Relaxed point defects in KGaSe2 (I4/mcm)

Each is one defect in a periodic cell, named by the atoms that it adds and removes. Nearby atoms may have rearranged, and its site needn't be the most stable one. Unless it was free, the lattice is the bulk crystal's, which may come from another functional.

One Se vacancy (Ga12K12Se23, charge +2), relaxed in r2SCAN:
47
Lattice="4.0252 4.0252 9.764 -4.0252 -4.0252 9.764 8.0505 -8.0505 0" pbc="T T T"
K 3.896 -3.969 1.617
K 0.057 -0.128 1.614
Se 5.358 -6.725 3.17
Se 2.763 -1.258 3.243
Ga 0.008 -4.017 4.879
K 4.015 -3.969 4.867
K 0.054 -0.013 4.868
Ga 8.09 -3.988 4.995
Se 5.332 -9.353 6.436
Se 2.729 -6.738 6.434
Se 6.781 -5.289 6.544
Se 1.295 -2.735 6.494
Se 5.326 -1.281 6.497
Se 2.747 1.304 6.497
Ga 3.674 -8.4 7.756
Ga 0.024 -4 8.139
K 3.986 -3.893 8.107
K 0.13 -0.039 8.105
Ga 4.035 0.01 8.123
Ga 8.064 -4.012 8.171
Se 2.78 -9.286 9.761
Se 1.32 -5.307 9.759
Se 9.329 -5.343 9.76
Se -1.278 -2.699 9.759
Se 6.739 -2.741 9.759
Se 2.759 -1.261 9.764
Se 5.312 1.283 9.757
Ga 8.06 -4.016 11.348
Ga 0.019 -4.005 11.38
K 3.988 -3.895 11.414
K 0.127 -0.037 11.417
Ga 4.037 0.012 11.398
Ga 3.67 -8.406 11.766
Se 6.781 -5.29 12.982
Se 1.293 -2.738 13.019
Se 5.325 -1.28 13.026
Se 2.748 1.303 13.025
Se 5.33 -9.358 13.084
Se 2.726 -6.741 13.085
Ga 8.092 -3.984 14.525
Ga 0.009 -4.015 14.644
K 4.011 -3.968 14.653
K 0.056 -0.017 14.653
Se 5.359 -6.724 16.34
Se 2.763 -1.258 16.285
K 3.9 -3.97 17.903
K 0.054 -0.125 17.904

One Se vacancy (Ga12K12Se23, charge +1, atomic moments summing to 0.7 μB), relaxed in r2SCAN:
47
Lattice="4.0252 4.0252 9.764 -4.0252 -4.0252 9.764 8.0505 -8.0505 0" pbc="T T T"
K 3.941 -3.946 1.611
K 0.078 -0.086 1.611
Se 5.418 -6.661 3.178
Se 2.774 -1.248 3.248
Ga 4.098 -7.978 4.764
Ga 0.018 -4.007 4.868
K 4.032 -3.97 4.878
K 0.053 0.005 4.879
Se 5.337 -9.361 6.358
Se 2.725 -6.733 6.362
Se 1.304 -2.726 6.495
Se 5.331 -1.268 6.516
Se 2.761 1.307 6.515
Se 6.825 -5.244 6.603
Ga 3.346 -8.73 7.538
Ga 0.033 -3.993 8.138
K 4.006 -3.951 8.106
K 0.07 -0.02 8.103
Ga 4.042 0.016 8.134
Ga 8.122 -3.952 8.182
Se 2.735 -9.336 9.76
Se 1.33 -5.294 9.76
Se 9.367 -5.312 9.759
Se -1.265 -2.693 9.76
Se 6.769 -2.701 9.759
Se 2.755 -1.264 9.763
Se 5.328 1.297 9.757
Ga 8.117 -3.958 11.335
Ga 0.03 -3.995 11.382
K 4.005 -3.955 11.415
K 0.065 -0.021 11.417
Ga 4.043 0.018 11.386
Ga 3.345 -8.729 11.976
Se 6.824 -5.245 12.924
Se 1.303 -2.727 13.021
Se 5.328 -1.268 13.005
Se 2.76 1.306 13.005
Se 5.324 -9.366 13.164
Se 2.717 -6.745 13.161
K 4.035 -3.967 14.644
K 0.056 0.006 14.642
Ga 0.021 -4.006 14.654
Ga 4.094 -7.98 14.76
Se 5.422 -6.657 16.333
Se 2.773 -1.248 16.279
K 3.949 -3.946 17.909
K 0.077 -0.08 17.909

One Ga vacancy (Ga11K12Se24, charge -3), relaxed in r2SCAN:
47
Lattice="4.0252 4.0252 9.764 -4.0252 -4.0252 9.764 8.0505 -8.0505 0" pbc="T T T"
K 8.046 -7.639 1.622
K 4.444 -4.033 1.623
Se 2.745 -1.273 3.239
Se 5.295 -6.786 3.281
Ga 4.026 -8.051 4.948
K 8.049 -8.026 4.884
K 4.049 -4.025 4.88
Ga 4.026 0.001 4.89
Se 5.326 -9.356 6.494
Se 2.725 -6.745 6.495
Se 6.786 -5.284 6.464
Se 1.285 -2.745 6.487
Se 5.298 -1.278 6.552
Se 2.752 1.278 6.552
K 8.026 -7.967 8.121
Ga 0.003 -4.022 8.113
K 4.11 -4.049 8.121
Ga 8.054 -4.021 8.084
Ga 4.024 -0.001 8.181
Ga 4.024 -8.052 8.284
Se 2.628 -9.446 9.526
Se 5.422 -6.655 9.519
Se 1.28 -5.309 9.723
Se -1.28 -2.741 9.723
Se 9.334 -5.315 9.78
Se 6.765 -2.737 9.781
Se 2.728 -1.286 9.815
Se 5.324 1.288 9.807
K 7.63 -8.042 11.387
K 4.032 -4.437 11.385
Ga 0 -4.025 11.374
Ga 8.048 -4.027 11.396
Ga 4.028 0.003 11.401
Se 1.281 -2.752 12.999
Se 5.317 -1.296 13.011
Se 2.736 1.298 13.011
Se 6.778 -5.292 13.051
Se 5.452 -9.482 13.255
Se 2.599 -6.618 13.254
Ga 4.028 -8.048 14.476
K 8.031 -8.052 14.644
K 4.025 -4.046 14.648
Ga 4.025 -0.001 14.616
Se 5.298 -6.785 16.224
Se 2.743 -1.279 16.259
K 7.966 -8.027 17.886
K 4.051 -4.109 17.886

One Ga vacancy (Ga11K12Se24, charge -2, atomic moments summing to 0.6 μB), relaxed in r2SCAN:
47
Lattice="4.0252 4.0252 9.764 -4.0252 -4.0252 9.764 8.0505 -8.0505 0" pbc="T T T"
K 8.052 -7.737 1.624
K 4.379 -4.03 1.623
Se 2.759 -1.28 3.229
Se 5.309 -6.777 3.287
Ga 4.026 -8.049 4.93
K 8.044 -8.047 4.89
K 4.039 -4.034 4.881
Se 5.329 -9.36 6.482
Se 2.721 -6.742 6.481
Se 6.777 -5.282 6.545
Se 1.285 -2.746 6.48
Se 5.305 -1.28 6.525
Se 2.746 1.28 6.525
K 8.067 -8.008 8.127
Ga 0.002 -4.023 8.106
K 4.065 -3.998 8.126
Ga 4.029 -8.046 8.184
Ga 8.05 -4.026 8.161
Ga 4.024 -0.002 8.161
Se 2.651 -9.445 9.486
Se 5.395 -6.659 9.495
Se 1.287 -5.31 9.717
Se -1.287 -2.74 9.717
Se 9.335 -5.32 9.815
Se 6.766 -2.73 9.814
Se 2.731 -1.284 9.795
Se 5.32 1.285 9.787
K 7.69 -8.042 11.385
K 4.027 -4.343 11.386
Ga -0.002 -4.027 11.358
Ga 8.047 -4.028 11.426
Ga 4.028 0.003 11.391
Se 1.267 -2.746 12.986
Se 5.318 -1.293 13
Se 2.736 1.297 13
Se 6.765 -5.3 13.06
Se 5.4 -9.454 13.247
Se 2.655 -6.642 13.244
Ga 4.024 -8.05 14.547
K 8.044 -8.04 14.644
Ga 0.002 -4.024 14.64
Ga 4.025 0 14.608
K 4.032 -4.025 14.651
Se 2.743 -1.278 16.25
Se 5.307 -6.786 16.319
K 4.003 -4.062 17.89
K -0.034 -0.035 17.889

One interstitial Se atom (Ga12K12Se25, charge -2), relaxed in r2SCAN:
49
Lattice="4.0252 4.0252 9.764 -4.0252 -4.0252 9.764 8.0505 -8.0505 0" pbc="T T T"
K 4.092 -4.144 1.647
K 0.122 -0.08 1.724
Se 5.229 -6.888 3.251
Se 2.757 -1.342 3.258
Ga 7.974 -4.107 4.802
K 7.924 -8.07 4.894
K 4.029 -4.093 4.865
Ga 4.006 -0.044 4.894
Se 2.646 -6.722 6.419
Se 6.688 -5.357 6.404
Se 5.22 -9.391 6.518
Se 1.217 -2.757 6.465
Se 5.282 -1.321 6.538
Se 2.704 1.214 6.528
Ga 4.188 -7.768 8.009
Ga 7.931 -4.113 8.096
Ga -0.04 -4.03 8.127
K 3.929 -3.951 8.072
K -0.022 -0.041 8.083
Ga 3.994 -0.051 8.161
Se 5.598 -6.375 9.214
Se 9.211 -5.47 9.746
Se 1.23 -5.299 9.744
Se -1.347 -2.751 9.748
Se 10.202 -2.554 9.74
Se 6.599 -2.827 9.765
Se 2.671 -1.311 9.802
Se 5.32 1.192 9.804
Se 2.937 -8.421 9.944
K 7.895 -8.103 11.373
K 3.963 -4.173 11.375
Ga 7.966 -4.099 11.366
Ga -0.035 -4.035 11.388
Ga 3.984 -0.054 11.404
Ga 4.702 -7.428 11.708
Se 1.245 -2.765 13.024
Se 5.266 -1.35 13.015
Se 2.678 1.232 13.017
Se 6.665 -5.39 13.058
Se 5.364 -9.566 13.229
Se 2.571 -6.674 13.236
K 7.929 -8.088 14.649
Ga 7.957 -4.068 14.644
Ga 3.98 -0.054 14.625
K 3.981 -4.123 14.679
Se 5.235 -6.898 16.237
Se 2.746 -1.343 16.27
K 0.082 -0.204 17.83
K 4.157 -4.261 17.941

One interstitial Se atom (Ga12K12Se25, charge -1, atomic moments summing to 0.7 μB), relaxed in r2SCAN:
49
Lattice="4.0252 4.0252 9.764 -4.0252 -4.0252 9.764 8.0505 -8.0505 0" pbc="T T T"
K 3.999 -4.149 1.649
K 0.146 -0.163 1.716
Se 5.236 -6.892 3.266
Se 2.767 -1.333 3.255
K 7.949 -8.054 4.885
K 4.047 -4.086 4.864
Ga 7.994 -4.067 4.863
Ga 4.014 -0.042 4.889
Se 2.683 -6.713 6.427
Se 5.233 -9.381 6.529
Se 6.709 -5.358 6.464
Se 1.24 -2.749 6.47
Se 5.289 -1.332 6.518
Se 2.707 1.225 6.509
Ga 4.186 -7.788 8.007
Ga 7.985 -4.085 8.132
Ga -0.029 -4.01 8.128
K 3.955 -3.988 8.094
K -0.001 -0.051 8.097
Ga 3.991 -0.064 8.139
Se 5.56 -6.497 9.436
Se 9.236 -5.469 9.762
Se 1.238 -5.285 9.75
Se 6.611 -2.836 9.766
Se -1.345 -2.738 9.755
Se 10.222 -2.621 9.773
Se 2.683 -1.319 9.781
Se 5.312 1.181 9.778
Se 2.781 -8.435 9.864
K 7.961 -8.097 11.387
K 3.961 -4.088 11.392
Ga 7.978 -4.093 11.374
Ga -0.027 -4.018 11.387
Ga 3.984 -0.06 11.399
Ga 4.446 -7.593 11.59
Se 6.671 -5.386 13.04
Se 1.247 -2.751 13.03
Se 5.275 -1.343 13.018
Se 2.689 1.233 13.018
Se 5.308 -9.437 13.094
Se 2.65 -6.685 13.172
K 7.948 -8.081 14.646
Ga 7.964 -4.078 14.639
Ga 3.997 -0.041 14.632
K 4.006 -4.088 14.672
Se 5.262 -6.874 16.261
Se 2.757 -1.328 16.273
K 0.112 -0.211 17.827
K 4.038 -4.197 17.914

One interstitial K atom (Ga12K13Se24, charge +1), loosely relaxed in r2SCAN:
49
Lattice="4.0252 4.0252 9.764 -4.0252 -4.0252 9.764 8.0505 -8.0505 0" pbc="T T T"
K 3.915 -3.966 1.675
K 0.281 -0.407 1.784
Se 5.366 -6.946 3.117
Se 2.824 -1.309 3.297
Ga 0.055 -4.043 4.848
K 4.114 -4.006 4.845
Ga 4.07 -8.08 4.863
K -0.031 -0.034 4.906
Se 2.836 -6.621 6.358
Se 6.736 -5.403 6.413
Se 1.273 -2.724 6.475
Se 5.347 -1.333 6.516
Se 2.715 1.2 6.515
Se 5.247 -9.341 6.598
Ga 4.159 -7.727 8.069
Ga 7.981 -4.29 8.114
Ga -0.036 -3.955 8.123
K 4.024 -3.992 8.123
K -0.034 -0.152 8.122
Ga 3.983 -0.123 8.126
Se 2.561 -8.214 9.761
Se 5.55 -6.601 9.755
Se 9.227 -5.671 9.761
Se 1.237 -5.159 9.762
K 10.36 -2.913 9.755
Se -1.466 -2.753 9.76
Se 6.887 -2.847 9.76
Se 2.708 -1.382 9.764
Se 5.303 1.126 9.758
Ga 7.98 -4.291 11.407
Ga -0.039 -3.958 11.4
K 4.028 -3.992 11.398
K -0.035 -0.151 11.399
Ga 3.987 -0.121 11.396
Ga 4.161 -7.725 11.45
Se 5.246 -9.338 12.922
Se 1.271 -2.724 13.04
Se 5.349 -1.332 13.005
Se 2.716 1.2 13.007
Se 6.736 -5.403 13.113
Se 2.839 -6.621 13.164
K -0.028 -0.035 14.614
Ga 4.07 -8.081 14.658
Ga 0.054 -4.04 14.673
K 4.112 -4.004 14.675
Se 2.828 -1.309 16.229
Se 5.369 -6.946 16.399
K 0.283 -0.408 17.736
K 3.916 -3.97 17.844

One interstitial Ga atom (Ga13K12Se24, charge +3), loosely relaxed in r2SCAN:
49
Lattice="4.0252 4.0252 9.764 -4.0252 -4.0252 9.764 8.0505 -8.0505 0" pbc="T T T"
K 3.936 -3.777 1.667
K 0.312 -0.154 1.669
Se 5.277 -6.891 3.038
Se 2.808 -1.272 3.302
Ga 8.055 -4.072 4.871
Ga 0.042 -4.037 4.857
K 4.032 -3.974 4.866
K 0.106 -0.056 4.871
Se 5.383 -9.352 6.377
Se 2.779 -6.739 6.368
Se 6.727 -5.399 6.473
Se 1.321 -2.762 6.483
Se 5.364 -1.313 6.542
Se 2.768 1.29 6.537
Ga 4.234 -7.893 7.883
Ga 8.011 -4.121 7.962
Ga 0.051 -4.025 8.127
K 3.943 -3.957 8.107
K 0.115 -0.135 8.108
Ga 4.058 -0.015 8.135
Se 2.87 -9.167 9.723
Se 5.318 -6.802 9.731
Se 1.34 -5.316 9.755
Se 9.43 -5.197 9.769
Se -1.238 -2.74 9.763
Se 6.946 -2.727 9.782
Se 2.781 -1.291 9.765
Se 5.339 1.256 9.755
Ga 9.395 -2.755 10.322
Ga 0.052 -4.036 11.402
K 3.897 -3.971 11.407
K 0.101 -0.189 11.409
Ga 4.058 -0.019 11.395
Ga 4.129 -7.987 11.516
Ga 7.77 -4.39 11.493
Se 5.338 -9.38 13.028
Se 2.755 -6.769 13.041
Se 1.318 -2.765 13.041
Se 5.357 -1.319 13.001
Se 2.763 1.281 13.001
Se 6.592 -5.539 13.103
Ga 7.937 -4.191 14.614
Ga 0.052 -4.029 14.692
K 3.931 -3.994 14.654
K 0.077 -0.153 14.651
Se 5.32 -6.816 16.28
Se 2.793 -1.273 16.261
K 4.014 -3.86 17.859
K 0.211 -0.032 17.861

One interstitial Ga atom (Ga13K12Se24, charge +1), relaxed in r2SCAN:
49
Lattice="4.0252 4.0252 9.764 -4.0252 -4.0252 9.764 8.0505 -8.0505 0" pbc="T T T"
K 3.899 -3.877 1.674
K 0.193 -0.337 1.688
Se 5.411 -6.974 3.089
Se 2.779 -1.279 3.288
K 4.11 -4.009 4.839
K 0.008 -0.028 4.874
Se 2.827 -6.634 6.358
Se 6.764 -5.383 6.44
Se 1.279 -2.749 6.473
Se 5.34 -1.33 6.502
Se 2.723 1.216 6.521
Se 5.275 -9.337 6.558
Ga 4.158 -7.772 8.027
Ga 8.128 -4.329 8.101
Ga -0.037 -3.966 8.126
K 4.028 -3.988 8.11
K -0.025 -0.178 8.106
Ga 3.993 -0.108 8.123
Se 2.539 -8.365 9.733
Se 5.467 -6.623 9.747
Se 9.272 -5.752 9.746
Se 1.247 -5.195 9.761
Se 7.102 -2.832 9.771
Se -1.407 -2.737 9.765
Se 2.743 -1.396 9.761
Se 5.302 1.143 9.75
Ga 9.98 -2.704 9.976
Ga 8.077 -4.401 11.411
Ga -0.034 -3.967 11.399
K 4.038 -3.987 11.402
K -0.029 -0.181 11.408
Ga 4 -0.109 11.393
Ga 4.13 -7.765 11.463
Se 5.245 -9.338 12.93
Se 1.288 -2.741 13.039
Se 5.348 -1.329 13.017
Se 2.717 1.2 13
Se 2.82 -6.63 13.148
Se 6.743 -5.424 13.098
Ga 8.085 -4.058 14.609
Ga 4.047 -0.028 14.626
Ga 4.08 -8.065 14.668
Ga 0.036 -4.034 14.665
K 4.091 -3.994 14.671
K 0.005 -0.061 14.65
Se 2.758 -1.279 16.258
Se 5.408 -6.923 16.388
K 3.894 -3.935 17.83
K 0.12 -0.249 17.867

One interstitial Ga atom (Ga13K12Se24, charge +2, atomic moments summing to 0.7 μB), relaxed in r2SCAN:
49
Lattice="4.0252 4.0252 9.764 -4.0252 -4.0252 9.764 8.0505 -8.0505 0" pbc="T T T"
K 3.978 -3.833 1.645
K 0.265 -0.15 1.659
Se 5.229 -6.97 3.086
Se 2.807 -1.277 3.279
Ga 8.058 -4.071 4.867
Ga 0.043 -4.034 4.854
K 4.037 -4.01 4.851
K 0.058 -0.05 4.86
Se 2.794 -6.702 6.419
Se 6.716 -5.411 6.431
Se 5.382 -9.332 6.463
Se 1.326 -2.75 6.474
Se 5.36 -1.306 6.521
Se 2.768 1.283 6.52
Ga 4.259 -7.825 7.957
Ga 7.986 -4.191 8.009
Ga 0.045 -4.007 8.117
K 3.981 -3.957 8.106
K 0.099 -0.119 8.105
Ga 4.057 -0.018 8.125
Se 2.894 -9.019 9.642
Se 1.332 -5.295 9.748
Se 5.346 1.256 9.743
Se 5.425 -6.685 9.769
Se 9.329 -5.389 9.752
Se 6.88 -2.804 9.77
Se -1.251 -2.735 9.758
Se 2.786 -1.296 9.758
Ga 9.469 -2.785 10.308
Ga 0.047 -4.022 11.391
K 3.94 -3.979 11.406
K 0.082 -0.167 11.405
Ga 4.067 -0.021 11.384
Ga 4.155 -7.933 11.462
Ga 7.759 -4.432 11.486
Se 5.322 -9.37 12.998
Se 2.765 -6.757 13.036
Se 1.322 -2.756 13.031
Se 5.36 -1.311 12.999
Se 2.767 1.271 12.993
Se 6.598 -5.532 13.186
Ga 7.98 -4.145 14.654
Ga 0.048 -4.028 14.671
K 3.964 -3.998 14.658
K 0.065 -0.117 14.654
Se 5.302 -6.86 16.322
Se 2.787 -1.268 16.262
K 4.032 -3.909 17.857
K 0.148 -0.009 17.871

Se in place of one K atom (Ga12K11Se25, charge +1), loosely relaxed in r2SCAN:
48
Lattice="4.0252 4.0252 9.764 -4.0252 -4.0252 9.764 8.0505 -8.0505 0" pbc="T T T"
K 4.114 -4.003 1.669
Se 5.29 -6.686 3.201
Se 2.823 -1.366 3.322
K -0.005 -0.074 4.336
Ga 4.016 -7.943 4.858
K 4.087 -3.969 4.932
Ga 4.02 -0.016 4.937
Se 5.388 -9.167 6.407
Se 2.766 -6.665 6.497
Se 6.836 -5.257 6.512
Se 1.296 -2.798 6.533
Se 2.625 1.3 6.49
Se 5.298 -1.178 6.698
Ga 8.036 -3.863 8.04
K -0.042 -0.103 7.976
Ga 4.098 -7.943 8.099
Ga 3.774 0.015 8.132
Ga 0.066 -4.048 8.223
K 4.02 -4.029 8.17
Se 2.807 -9.238 9.711
Se 6.771 -2.68 9.743
Se 5.401 -6.718 9.76
Se 1.338 -5.357 9.836
Se 9.209 -5.368 9.848
Se -1.236 -2.783 9.841
Se 2.653 -1.309 9.815
Se 4.845 1.492 9.99
Se 3.368 3.275 10.519
Ga 4.085 -8.028 11.372
K 4.012 -4.054 11.419
K -0.071 -0.098 11.411
Ga 0.026 -4.078 11.461
Ga 7.918 -3.899 11.491
Ga 3.789 -0.136 11.609
Se 5.341 -9.336 12.989
Se 2.787 -6.741 13.018
Se 5.297 -1.319 13.047
Se 6.728 -5.253 13.055
Se 1.295 -2.777 13.083
Se 2.568 1.104 13.227
Ga 4.091 -8.041 14.599
K 3.982 -4.014 14.677
K -0.068 -0.122 14.66
Ga 4.004 -0.106 14.766
Se 5.372 -6.716 16.246
Se 2.771 -1.365 16.424
K 8.358 -7.622 17.703
K 4.203 -3.981 17.897

Se in place of one K atom (Ga12K11Se25, charge +3), loosely relaxed in r2SCAN:
48
Lattice="4.0252 4.0252 9.764 -4.0252 -4.0252 9.764 8.0505 -8.0505 0" pbc="T T T"
K 3.925 -4.119 1.621
Se 2.534 -0.926 3.001
Se 5.199 -6.772 3.323
K 7.827 -8.082 4.705
K 3.815 -4.231 4.938
Ga 7.56 -3.751 5.174
Se 5.148 -1.36 6.304
Se 5.341 -9.388 6.546
Se 1.203 -2.814 6.494
Se 2.692 1.315 6.456
Se 6.61 -5.351 6.585
Se 2.665 -6.928 6.701
Ga 0.302 -4.527 7.818
Ga 3.963 -0.053 8.06
K 0.077 0.062 8.052
Ga 4.154 -8.123 8.196
Ga 8.027 -4.137 8.232
K 4.036 -3.956 8.165
Se 2.687 -1.309 9.716
Se 5.318 1.167 9.668
Se 5.354 -6.724 9.791
Se 1.34 -5.431 9.757
Se 9.353 -5.348 9.816
Se 6.77 -2.777 9.789
Se -1.264 -2.65 9.809
Se 3.086 -9.56 10.001
Ga 0.228 -3.975 11.303
Ga 3.986 0.009 11.326
Ga 8.054 -4.077 11.441
K 4.119 -3.94 11.386
Se -2.999 -3.001 11.392
K 0.107 0.104 11.388
Ga 4.07 -7.835 11.452
Se 5.397 -9.305 12.975
Se 2.623 -6.724 13.005
Se 1.342 -2.702 12.968
Se 5.276 -1.284 12.978
Se 2.717 1.313 12.951
Se 6.737 -5.363 13.063
Ga 3.923 -0.019 14.535
K 4.09 -4.02 14.608
Ga -0.059 -3.89 14.572
K 8.125 -7.973 14.714
Ga 8 -4.084 14.709
Se 2.703 -1.432 16.189
Se 5.243 -6.868 16.268
K 3.836 -4.252 17.83
K -0.039 -0.227 18.066

Se in place of one K atom (Ga12K11Se25, charge -1), relaxed in r2SCAN:
48
Lattice="4.0252 4.0252 9.764 -4.0252 -4.0252 9.764 8.0505 -8.0505 0" pbc="T T T"
K 4.097 -3.99 1.74
K 8.101 -7.98 2.57
Se 5.185 -6.699 3.306
Se 2.858 -1.316 3.345
Ga 3.949 -7.964 4.973
Ga 0.039 -4.091 5.026
K 4 -3.974 4.958
Ga 4.093 -0.012 4.968
Se 5.274 -9.237 6.535
Se 6.679 -5.178 6.48
Se 2.69 -6.696 6.623
Se 1.348 -2.792 6.601
Se 5.374 -1.3 6.605
Se 2.897 1.328 6.565
K 0.055 0.049 7.635
Ga 7.798 -3.807 8.112
Ga 3.988 -8.011 8.215
K 4.008 -4.012 8.209
Ga 4.083 0.044 8.242
Ga 0.099 -4.026 8.259
Se 5.317 -6.74 9.793
Se 8.595 -5.351 9.824
Se 6.602 -2.537 9.831
Se 2.818 -1.337 9.817
Se 2.768 -9.304 9.891
Se 1.372 -5.345 9.87
Se -1.155 -2.713 9.882
Se 5.478 1.18 9.924
Se 2.88 2.317 9.958
K 0.116 -0.072 11.365
Ga 4.07 -7.972 11.465
Ga 0.083 -4.052 11.491
K 3.999 -4.006 11.475
Ga 7.771 -3.833 11.545
Ga 4.008 -0.028 11.507
Se 5.403 -9.174 13.109
Se 2.752 -6.689 13.072
Se 1.347 -2.742 13.098
Se 5.342 -1.341 13.135
Se 6.654 -5.238 13.165
Se 2.761 1.176 13.21
Ga 4.041 -7.96 14.697
K 3.984 -3.983 14.757
K 0.048 0.002 14.754
Se 5.297 -6.713 16.395
Se 2.789 -1.3 16.459
K 8.329 -7.732 18.027
K 4.086 -3.986 17.999

Se in place of one K atom (Ga12K11Se25, charge -3), relaxed in r2SCAN:
48
Lattice="4.0252 4.0252 9.764 -4.0252 -4.0252 9.764 8.0505 -8.0505 0" pbc="T T T"
K 3.992 -4.009 1.628
Se -0.281 -0.285 1.655
Se 5.186 -6.642 3.269
Se 2.729 -1.268 3.265
K 8.034 -7.967 4.577
K 3.903 -3.984 4.845
Ga 3.946 -7.934 4.853
Ga 4.071 -0.097 4.875
Se 6.641 -5.289 6.324
Se 5.228 -9.25 6.487
Se 2.628 -6.693 6.514
Se 1.222 -2.816 6.463
Se 5.36 -1.405 6.5
Se 2.816 1.212 6.522
K 8.052 -8.041 7.982
Ga 3.926 -7.987 8.126
Ga 7.891 -4.124 8.093
K 3.969 -4.017 8.126
Ga 4.124 -0.081 8.149
Ga 0.026 -4.018 8.181
Se 9.279 -5.314 9.646
Se 2.714 -9.282 9.744
Se 5.294 -6.74 9.724
Se 5.405 1.167 9.729
Se 1.296 -5.302 9.827
Se 6.717 -2.732 9.762
Se -1.182 -2.633 9.75
Se 2.751 -1.257 9.784
Ga 8.163 -3.999 11.342
Ga 4.033 -8.067 11.359
K 8.118 -7.976 11.392
Ga -0.057 -3.986 11.416
K 4.057 -3.982 11.384
Ga 4.036 0.109 11.424
Se 5.377 -9.214 13.019
Se 2.727 -6.713 12.951
Se 6.797 -5.281 12.986
Se 1.294 -2.74 13.04
Se 5.283 -1.336 13.008
Se 2.735 1.281 13.093
Ga 4.01 -7.99 14.589
K 4.015 -4.047 14.649
Ga 3.848 -0.16 14.669
K 0.003 0.004 14.804
Se 5.235 -6.786 16.292
Se 2.712 -1.406 16.489
K 4.041 -4.113 17.926
K 0.056 0.002 18.25

Se in place of one K atom (Ga12K11Se25, charge +2, atomic moments summing to 0.7 μB), loosely relaxed in r2SCAN:
48
Lattice="4.0252 4.0252 9.764 -4.0252 -4.0252 9.764 8.0505 -8.0505 0" pbc="T T T"
K 3.871 -4.048 1.665
Se 2.642 -1.235 3.165
Se 5.212 -6.735 3.308
K 7.973 -8.001 4.541
K 3.906 -4.096 4.914
Ga 3.958 -0.021 4.854
Ga 7.935 -3.949 4.97
Se 5.216 -1.361 6.442
Se 5.415 -9.398 6.476
Se 6.694 -5.292 6.523
Se 1.193 -2.789 6.519
Se 2.657 1.236 6.452
Se 2.705 -6.946 6.688
K 8.098 -7.958 8.016
Ga 0.098 -4.315 7.964
Ga 4.26 -8.113 8.109
Ga 3.941 -0.069 8.089
Ga 8.006 -4.058 8.182
K 4.022 -4.005 8.157
Se 5.256 1.194 9.708
Se 5.354 -6.754 9.776
Se 1.272 -5.377 9.759
Se 9.314 -5.308 9.796
Se -1.23 -2.677 9.835
Se 6.749 -2.729 9.793
Se 2.665 -1.308 9.757
Se 3.175 -9.627 10.011
Se 4.772 -11.228 10.896
K 8.139 -7.942 11.399
Ga 8.046 -4.025 11.418
K 4.059 -3.943 11.394
Ga 3.952 0.014 11.377
Ga 4.173 -7.859 11.543
Ga 0.107 -4.114 11.465
Se 2.659 -6.74 13.007
Se 6.737 -5.313 13.042
Se 1.286 -2.759 13.028
Se 5.248 -1.288 13.016
Se 2.695 1.322 12.993
Se 5.425 -9.135 13.169
K 4.035 -4.05 14.629
Ga 3.928 0.002 14.586
K 8.101 -7.991 14.682
Ga 8.03 -4.064 14.683
Se 2.677 -1.379 16.221
Se 5.266 -6.769 16.327
K 3.827 -4.132 17.858
K -0.144 -0.312 17.869

Se in place of one K atom (Ga12K11Se25, charge -2, atomic moments summing to 0.6 μB), relaxed in r2SCAN:
48
Lattice="4.0252 4.0252 9.764 -4.0252 -4.0252 9.764 8.0505 -8.0505 0" pbc="T T T"
Se 7.982 -8.086 1.638
K 4.006 -4.027 1.624
Se 5.191 -6.717 3.243
Se 2.808 -1.321 3.277
K 8.048 -8.031 4.627
K 4.005 -4.018 4.853
Ga 4.063 -0.054 4.885
Se 6.7 -5.276 6.407
Se 1.296 -2.775 6.434
Se 5.241 -9.291 6.487
Se 2.656 -6.714 6.512
Se 5.35 -1.342 6.524
Se 2.78 1.24 6.516
K 8.024 -8.054 7.998
Ga 3.95 -8.022 8.127
Ga 7.927 -4.061 8.118
Ga 0.06 -3.983 8.144
K 3.993 -4.034 8.123
Ga 4.068 -0.041 8.154
Se 5.279 -6.767 9.736
Se 9.173 -5.385 9.676
Se -1.181 -2.657 9.71
Se 2.683 -9.268 9.754
Se 1.29 -5.307 9.789
Se 6.698 -2.727 9.76
Se 2.739 -1.287 9.768
Se 5.347 1.198 9.771
Ga 4.015 -8.069 11.386
K 8.048 -8.037 11.391
Ga -0.061 -4.001 11.391
K 4.011 -4.029 11.383
Ga 8.057 -4.033 11.356
Ga 4.011 0.016 11.415
Se 2.721 -6.72 12.986
Se 6.742 -5.296 13.012
Se 1.276 -2.743 13.028
Se 5.295 -1.34 13.014
Se 5.35 -9.224 13.05
Se 2.688 1.198 13.069
Ga 4.031 -7.972 14.623
K 4.001 -4.032 14.65
Ga 7.977 -3.957 14.626
Ga 3.97 -0.083 14.646
K 8.038 -8.046 14.778
Se 5.252 -6.752 16.332
Se 2.748 -1.305 16.361
K 4.014 -4.023 17.919
K 8.036 -8.058 18.179

Se in place of one Ga atom (Ga11K12Se25, charge +1), relaxed in r2SCAN:
48
Lattice="4.0252 4.0252 9.764 -4.0252 -4.0252 9.764 8.0505 -8.0505 0" pbc="T T T"
K 3.982 -4.011 1.634
K 0.02 -0.047 1.633
Se 5.32 -6.764 3.249
Se 2.748 -1.28 3.245
K 3.976 -4.056 4.893
K -0.028 -0.059 4.896
Ga 8.052 -4.03 5.035
Se 5.32 -9.356 6.476
Se 2.725 -6.752 6.475
Se 1.278 -2.754 6.501
Se 5.32 -1.296 6.474
Se 2.734 1.294 6.476
Se 6.758 -5.328 6.595
Ga 4.034 -8.042 8.016
Ga 0.001 -4.026 8.137
K 3.991 -3.948 8.123
K 0.078 -0.04 8.125
Ga 4.026 -0.003 8.116
Ga 8.052 -4.026 8.2
Se 2.731 -9.345 9.648
Se 5.344 -6.729 9.613
Se 5.305 1.275 9.745
Se 1.295 -5.325 9.763
Se 9.348 -5.32 9.797
Se -1.295 -2.728 9.763
Se 6.759 -2.729 9.796
Se 2.749 -1.277 9.752
Se 4.041 -8.044 11.377
Ga -0.001 -4.027 11.377
K 4.012 -3.984 11.393
Ga 8.05 -4.027 11.407
K 0.046 -0.011 11.395
Ga 4.029 0 11.383
Se 6.756 -5.319 13.015
Se 1.281 -2.749 13.002
Se 5.313 -1.292 13.009
Se 2.739 1.288 13.007
Se 5.337 -9.372 13.207
Se 2.72 -6.741 13.197
Ga 0.002 -4.024 14.629
Ga 8.05 -4.027 14.615
Ga 4.023 -0.004 14.634
K 4.05 -3.975 14.658
K 0.052 0.023 14.657
Se 2.747 -1.276 16.272
Se 5.319 -6.754 16.354
K 3.952 -3.992 17.889
K 0.033 -0.073 17.889
